Relaxed structures from a DFT study of SiH4 adsorbed on Co/Si-terminated CoSi(100)

They can include metastable forms and reference structures, such as a clean host or a free molecule. Learned potentials proposed many of the starting structures, and made any amorphous part.

A slab (Co48H4Si49), relaxed in rev-vdW-DF2 with the first 48 atoms held:
101
Lattice="12.4992 0 0 -3.1248 9.3744 0 0 0 25" pbc="T T F"
Co 0 2.219 6
Co 6.25 2.219 6
Co 3.125 5.344 6
Co 9.374 5.344 6
Co 0 8.469 6
Co 6.25 8.469 6
Si 0.983 0 6.055
Si 7.232 0 6.055
Si 4.107 3.125 6.055
Si 10.357 3.125 6.055
Si 0.983 6.25 6.055
Si 7.232 6.25 6.055
Si 4.687 0.58 6.874
Si 10.937 0.58 6.874
Co 2.468 1.562 6.929
Co 8.718 1.562 6.929
Si 1.562 3.704 6.874
Si 7.812 3.704 6.874
Co -0.657 4.687 6.929
Co 5.593 4.687 6.929
Si -1.562 6.829 6.874
Si 4.687 6.829 6.874
Co 2.468 7.812 6.929
Co 8.718 7.812 6.929
Co 4.687 2.468 8.21
Co 10.937 2.468 8.21
Co 1.562 5.593 8.21
Co 7.812 5.593 8.21
Co -1.562 8.718 8.21
Co 4.687 8.718 8.21
Si 0.58 1.562 8.264
Si 6.829 1.562 8.264
Si 3.704 4.687 8.264
Si 9.954 4.687 8.264
Si 0.58 7.812 8.264
Si 6.829 7.812 8.264
Co 5.344 0 9.139
Co 11.594 0 9.139
Si 3.125 0.983 9.084
Si 9.374 0.983 9.084
Co 2.219 3.125 9.139
Co 8.469 3.125 9.139
Si 0 4.107 9.084
Si 6.25 4.107 9.084
Co -0.906 6.25 9.139
Co 5.344 6.25 9.139
Si 3.125 7.232 9.084
Si 9.374 7.232 9.084
Co 0.015 2.218 10.42
Co 6.26 2.214 10.428
Co 3.137 5.342 10.425
Co 9.389 5.354 10.43
Co 0.016 8.462 10.423
Co 6.261 8.466 10.419
Si 0.985 0.004 10.49
Si 4.107 3.123 10.494
Si 10.36 3.125 10.484
Si 0.986 6.247 10.495
Si 7.234 6.254 10.498
Si 4.108 9.369 10.494
Si 4.691 0.567 11.305
Si 10.952 0.571 11.31
Co 2.484 1.536 11.307
Co 8.73 1.538 11.303
Si 1.57 3.693 11.303
Si 7.817 3.693 11.305
Co -0.64 4.655 11.312
Co 5.609 4.66 11.311
Si -1.545 6.814 11.303
Si 4.695 6.818 11.304
Co 2.492 7.785 11.317
Co 8.721 7.817 11.351
Co 4.731 2.487 12.61
Co 10.976 2.469 12.592
Co 1.609 5.611 12.614
Co 7.865 5.606 12.611
Co -1.51 8.726 12.592
Co 4.746 8.742 12.618
Si 6.851 1.546 12.833
Si 9.989 4.653 12.844
Si 0.609 7.79 12.843
Si 6.864 7.787 12.846
Si 0.607 1.529 12.867
Si 3.736 4.671 12.857
Co 2.208 3.069 13.402
Co 8.464 3.063 13.419
Co -0.906 6.185 13.409
Co 5.341 6.199 13.406
Co 2.211 9.32 13.411
Si 3.215 0.946 13.471
Si 9.456 0.95 13.451
Si 0.098 4.05 13.468
Si 6.346 4.073 13.474
Si 3.23 7.195 13.477
Si 9.488 7.169 13.473
Co 8.501 9.274 13.547
H 12.115 0.516 14.839
H 6.907 7.607 15.715
Si 7.946 8.702 15.746
H 10.437 0.442 16.527
H 9.072 8.171 16.578

A slab (Co48H4Si49), relaxed in rev-vdW-DF2 with the first 48 atoms held:
101
Lattice="12.4992 0 0 -3.1248 9.3744 0 0 0 25" pbc="T T F"
Co 0 2.219 6
Co 6.25 2.219 6
Co 3.125 5.344 6
Co 9.374 5.344 6
Co 0 8.469 6
Co 6.25 8.469 6
Si 0.983 0 6.055
Si 7.232 0 6.055
Si 4.107 3.125 6.055
Si 10.357 3.125 6.055
Si 0.983 6.25 6.055
Si 7.232 6.25 6.055
Si 4.687 0.58 6.874
Si 10.937 0.58 6.874
Co 2.468 1.562 6.929
Co 8.718 1.562 6.929
Si 1.562 3.704 6.874
Si 7.812 3.704 6.874
Co -0.657 4.687 6.929
Co 5.593 4.687 6.929
Si -1.562 6.829 6.874
Si 4.687 6.829 6.874
Co 2.468 7.812 6.929
Co 8.718 7.812 6.929
Co 4.687 2.468 8.21
Co 10.937 2.468 8.21
Co 1.562 5.593 8.21
Co 7.812 5.593 8.21
Co -1.562 8.718 8.21
Co 4.687 8.718 8.21
Si 0.58 1.562 8.264
Si 6.829 1.562 8.264
Si 3.704 4.687 8.264
Si 9.954 4.687 8.264
Si 0.58 7.812 8.264
Si 6.829 7.812 8.264
Co 5.344 0 9.139
Co 11.594 0 9.139
Si 3.125 0.983 9.084
Si 9.374 0.983 9.084
Co 2.219 3.125 9.139
Co 8.469 3.125 9.139
Si 0 4.107 9.084
Si 6.25 4.107 9.084
Co -0.906 6.25 9.139
Co 5.344 6.25 9.139
Si 3.125 7.232 9.084
Si 9.374 7.232 9.084
Co 0.012 2.217 10.425
Co 6.264 2.229 10.43
Co 3.136 5.341 10.419
Co 9.39 5.338 10.423
Co 0.011 8.464 10.427
Co 6.265 8.467 10.42
Si 7.235 0 10.484
Si 4.11 3.129 10.498
Si 10.361 3.123 10.495
Si 0.983 6.244 10.493
Si 7.235 6.254 10.49
Si -2.143 9.373 10.494
Si 4.692 0.568 11.306
Si 10.945 0.568 11.303
Co 2.484 1.535 11.311
Co 8.735 1.531 11.312
Si 1.571 3.693 11.304
Si 7.829 3.689 11.302
Co -0.633 4.66 11.317
Si -1.558 6.817 11.305
Si 4.703 6.821 11.311
Co 2.48 7.788 11.303
Co 8.733 7.785 11.307
Co 5.596 4.692 11.351
Co 4.74 2.482 12.611
Co 10.983 2.486 12.613
Co 1.621 5.617 12.618
Co 7.865 5.601 12.592
Co -1.519 8.737 12.61
Co 4.726 8.719 12.592
Si 6.864 1.528 12.844
Si 3.739 4.663 12.846
Si 9.984 4.666 12.843
Si 0.601 7.796 12.833
Si 0.612 1.546 12.857
Si 6.857 7.779 12.866
Co 2.216 3.074 13.406
Co 8.469 3.061 13.409
Co -0.914 6.195 13.411
Co 2.214 9.314 13.419
Co 8.458 9.319 13.402
Si 3.221 0.948 13.475
Si 9.473 0.926 13.468
Si 6.363 4.045 13.474
Si 0.105 4.07 13.477
Co 5.376 6.149 13.547
Si 3.206 7.199 13.45
Si 9.464 7.196 13.471
H 5.865 6.767 14.839
H 3.793 4.479 15.72
Si 4.826 5.578 15.748
H 4.188 6.694 16.523
H 5.954 5.056 16.585

A slab (Co48H4Si49), relaxed in rev-vdW-DF2 with the first 48 atoms held:
101
Lattice="12.4992 0 0 -3.1248 9.3744 0 0 0 25" pbc="T T F"
Co 0 2.219 6
Co 6.25 2.219 6
Co 3.125 5.344 6
Co 9.374 5.344 6
Co 0 8.469 6
Co 6.25 8.469 6
Si 0.983 0 6.055
Si 7.232 0 6.055
Si 4.107 3.125 6.055
Si 10.357 3.125 6.055
Si 0.983 6.25 6.055
Si 7.232 6.25 6.055
Si 4.687 0.58 6.874
Si 10.937 0.58 6.874
Co 2.468 1.562 6.929
Co 8.718 1.562 6.929
Si 1.562 3.704 6.874
Si 7.812 3.704 6.874
Co -0.657 4.687 6.929
Co 5.593 4.687 6.929
Si -1.562 6.829 6.874
Si 4.687 6.829 6.874
Co 2.468 7.812 6.929
Co 8.718 7.812 6.929
Co 4.687 2.468 8.21
Co 10.937 2.468 8.21
Co 1.562 5.593 8.21
Co 7.812 5.593 8.21
Co -1.562 8.718 8.21
Co 4.687 8.718 8.21
Si 0.58 1.562 8.264
Si 6.829 1.562 8.264
Si 3.704 4.687 8.264
Si 9.954 4.687 8.264
Si 0.58 7.812 8.264
Si 6.829 7.812 8.264
Co 5.344 0 9.139
Co 11.594 0 9.139
Si 3.125 0.983 9.084
Si 9.374 0.983 9.084
Co 2.219 3.125 9.139
Co 8.469 3.125 9.139
Si 0 4.107 9.084
Si 6.25 4.107 9.084
Co -0.906 6.25 9.139
Co 5.344 6.25 9.139
Si 3.125 7.232 9.084
Si 9.374 7.232 9.084
Co 0.01 2.215 10.428
Co 6.262 2.215 10.423
Co 9.385 5.344 10.427
Co 3.137 5.353 10.431
Co 0.013 8.468 10.42
Co 6.266 8.463 10.424
Si 7.235 0.004 10.487
Si 4.108 3.122 10.492
Si 10.355 3.126 10.492
Si 7.235 6.25 10.496
Si 0.984 6.255 10.499
Si -2.141 9.37 10.494
Si 4.702 0.571 11.303
Si 10.941 0.571 11.305
Co 2.478 1.536 11.306
Co 8.734 1.54 11.305
Si 1.564 3.704 11.295
Si 7.817 3.697 11.301
Co -0.644 4.666 11.307
Co 5.607 4.653 11.311
Si -1.553 6.824 11.303
Si 4.705 6.816 11.298
Co 2.468 7.814 11.349
Co 8.745 7.79 11.315
Co 4.716 2.452 12.61
Co 10.973 2.494 12.61
Co 1.611 5.615 12.62
Co 7.852 5.612 12.615
Co -1.496 8.748 12.624
Co 4.735 8.733 12.592
Si 6.855 1.543 12.836
Si 0.591 1.554 12.837
Si 6.86 7.798 12.845
Si 3.748 4.649 12.858
Si 9.979 4.674 12.853
Si 0.615 7.791 12.863
Co 2.201 3.085 13.386
Co 8.45 3.074 13.405
Co -0.916 6.203 13.408
Co 5.345 6.193 13.402
Co 8.459 9.324 13.413
Si 3.174 0.95 13.486
Si 9.462 0.949 13.469
Si 0.087 4.074 13.459
Si 6.335 4.053 13.47
Si 3.245 7.148 13.459
Si 9.473 7.2 13.47
Co 2.276 9.268 13.546
H 2.994 9.231 14.9
H 2.966 0.783 15.232
Si 4.496 0.27 15.54
H 4.893 1.457 16.357
H 1.012 8.495 16.426

A slab (Co48H4Si49), relaxed in rev-vdW-DF2 with the first 48 atoms held:
101
Lattice="12.4992 0 0 -3.1248 9.3744 0 0 0 25" pbc="T T F"
Co 0 2.219 6
Co 6.25 2.219 6
Co 3.125 5.344 6
Co 9.374 5.344 6
Co 0 8.469 6
Co 6.25 8.469 6
Si 0.983 0 6.055
Si 7.232 0 6.055
Si 4.107 3.125 6.055
Si 10.357 3.125 6.055
Si 0.983 6.25 6.055
Si 7.232 6.25 6.055
Si 4.687 0.58 6.874
Si 10.937 0.58 6.874
Co 2.468 1.562 6.929
Co 8.718 1.562 6.929
Si 1.562 3.704 6.874
Si 7.812 3.704 6.874
Co -0.657 4.687 6.929
Co 5.593 4.687 6.929
Si -1.562 6.829 6.874
Si 4.687 6.829 6.874
Co 2.468 7.812 6.929
Co 8.718 7.812 6.929
Co 4.687 2.468 8.21
Co 10.937 2.468 8.21
Co 1.562 5.593 8.21
Co 7.812 5.593 8.21
Co -1.562 8.718 8.21
Co 4.687 8.718 8.21
Si 0.58 1.562 8.264
Si 6.829 1.562 8.264
Si 3.704 4.687 8.264
Si 9.954 4.687 8.264
Si 0.58 7.812 8.264
Si 6.829 7.812 8.264
Co 5.344 0 9.139
Co 11.594 0 9.139
Si 3.125 0.983 9.084
Si 9.374 0.983 9.084
Co 2.219 3.125 9.139
Co 8.469 3.125 9.139
Si 0 4.107 9.084
Si 6.25 4.107 9.084
Co -0.906 6.25 9.139
Co 5.344 6.25 9.139
Si 3.125 7.232 9.084
Si 9.374 7.232 9.084
Co 0.015 2.232 10.434
Co 6.264 2.217 10.427
Co 3.136 5.339 10.424
Co 9.384 5.341 10.424
Co 0.016 8.466 10.42
Co 6.26 8.466 10.428
Si 0.985 0 10.484
Si 7.233 0 10.495
Si 4.111 3.123 10.494
Si 10.36 3.133 10.5
Si 0.981 6.249 10.499
Si 7.231 6.245 10.493
Si 4.698 0.565 11.301
Si 10.942 0.575 11.304
Co 2.487 1.525 11.311
Co 8.738 1.54 11.312
Si 1.584 3.694 11.291
Si 7.821 3.696 11.305
Co 5.613 4.661 11.316
Si -1.554 6.824 11.302
Si 4.691 6.817 11.305
Co 2.485 7.779 11.311
Co 8.724 7.794 11.297
Co -0.659 4.696 11.364
Co 4.737 2.485 12.607
Co 10.988 2.49 12.617
Co 1.602 5.59 12.616
Co 7.864 5.619 12.62
Co -1.52 8.712 12.592
Co 4.729 8.737 12.612
Si 0.615 1.528 12.845
Si 0.616 7.783 12.85
Si 6.851 7.801 12.839
Si 6.862 1.545 12.851
Si 3.734 4.67 12.853
Si 9.983 4.672 12.862
Co 2.233 3.056 13.383
Co 8.465 3.076 13.41
Co 5.336 6.196 13.409
Si 9.431 7.209 13.442
Co 2.212 9.318 13.404
Co 8.46 9.322 13.423
Si 3.228 0.925 13.461
Si 9.468 0.95 13.471
Si 0.107 4.014 13.489
Si 6.35 4.068 13.475
Si 3.215 7.191 13.476
Co -0.902 6.203 13.552
H -0.891 6.915 14.897
H -0.229 3.744 15.306
Si -0.683 5.253 15.579
H 10.575 5.004 16.373
H 0.449 5.631 16.478

A slab (Co48H4Si49), relaxed in rev-vdW-DF2 with the first 48 atoms held:
101
Lattice="12.4992 0 0 -3.1248 9.3744 0 0 0 25" pbc="T T F"
Co 0 2.219 6
Co 6.25 2.219 6
Co 3.125 5.344 6
Co 9.374 5.344 6
Co 0 8.469 6
Co 6.25 8.469 6
Si 0.983 0 6.055
Si 7.232 0 6.055
Si 4.107 3.125 6.055
Si 10.357 3.125 6.055
Si 0.983 6.25 6.055
Si 7.232 6.25 6.055
Si 4.687 0.58 6.874
Si 10.937 0.58 6.874
Co 2.468 1.562 6.929
Co 8.718 1.562 6.929
Si 1.562 3.704 6.874
Si 7.812 3.704 6.874
Co -0.657 4.687 6.929
Co 5.593 4.687 6.929
Si -1.562 6.829 6.874
Si 4.687 6.829 6.874
Co 2.468 7.812 6.929
Co 8.718 7.812 6.929
Co 4.687 2.468 8.21
Co 10.937 2.468 8.21
Co 1.562 5.593 8.21
Co 7.812 5.593 8.21
Co -1.562 8.718 8.21
Co 4.687 8.718 8.21
Si 0.58 1.562 8.264
Si 6.829 1.562 8.264
Si 3.704 4.687 8.264
Si 9.954 4.687 8.264
Si 0.58 7.812 8.264
Si 6.829 7.812 8.264
Co 5.344 0 9.139
Co 11.594 0 9.139
Si 3.125 0.983 9.084
Si 9.374 0.983 9.084
Co 2.219 3.125 9.139
Co 8.469 3.125 9.139
Si 0 4.107 9.084
Si 6.25 4.107 9.084
Co -0.906 6.25 9.139
Co 5.344 6.25 9.139
Si 3.125 7.232 9.084
Si 9.374 7.232 9.084
Co 0.015 2.231 10.434
Co 6.264 2.217 10.427
Co 3.136 5.339 10.424
Co 9.384 5.34 10.423
Co 0.016 8.466 10.42
Co 6.26 8.466 10.428
Si 0.985 0 10.484
Si 7.233 -0.001 10.495
Si 4.111 3.123 10.494
Si 10.36 3.132 10.499
Si 0.981 6.25 10.498
Si 7.231 6.245 10.493
Si 4.697 0.565 11.302
Si 10.942 0.574 11.305
Co 2.487 1.526 11.311
Co 8.738 1.54 11.312
Si 1.584 3.694 11.291
Si 7.821 3.696 11.305
Co 5.614 4.661 11.316
Si -1.554 6.823 11.302
Si 4.691 6.817 11.305
Co 2.485 7.779 11.311
Co 8.724 7.793 11.297
Co -0.659 4.695 11.362
Co 4.736 2.484 12.608
Co 10.988 2.49 12.616
Co 1.603 5.591 12.615
Co 7.864 5.619 12.62
Co -1.521 8.711 12.593
Co 4.729 8.737 12.612
Si 0.616 1.527 12.845
Si 6.85 7.801 12.838
Si 6.861 1.544 12.851
Si 3.734 4.67 12.853
Si 9.982 4.671 12.86
Si 0.615 7.782 12.851
Co 2.232 3.057 13.384
Co 8.464 3.075 13.41
Co 5.336 6.196 13.409
Si 9.431 7.208 13.442
Co 2.211 9.318 13.405
Co 8.46 9.321 13.423
Si 3.227 0.925 13.462
Si 9.469 0.95 13.472
Si 0.107 4.015 13.487
Si 6.35 4.068 13.475
Si 3.215 7.191 13.476
Co -0.902 6.196 13.552
H -0.895 6.907 14.894
H -0.243 3.744 15.333
Si -0.697 5.249 15.587
H 10.546 5.015 16.362
H 0.418 5.644 16.5
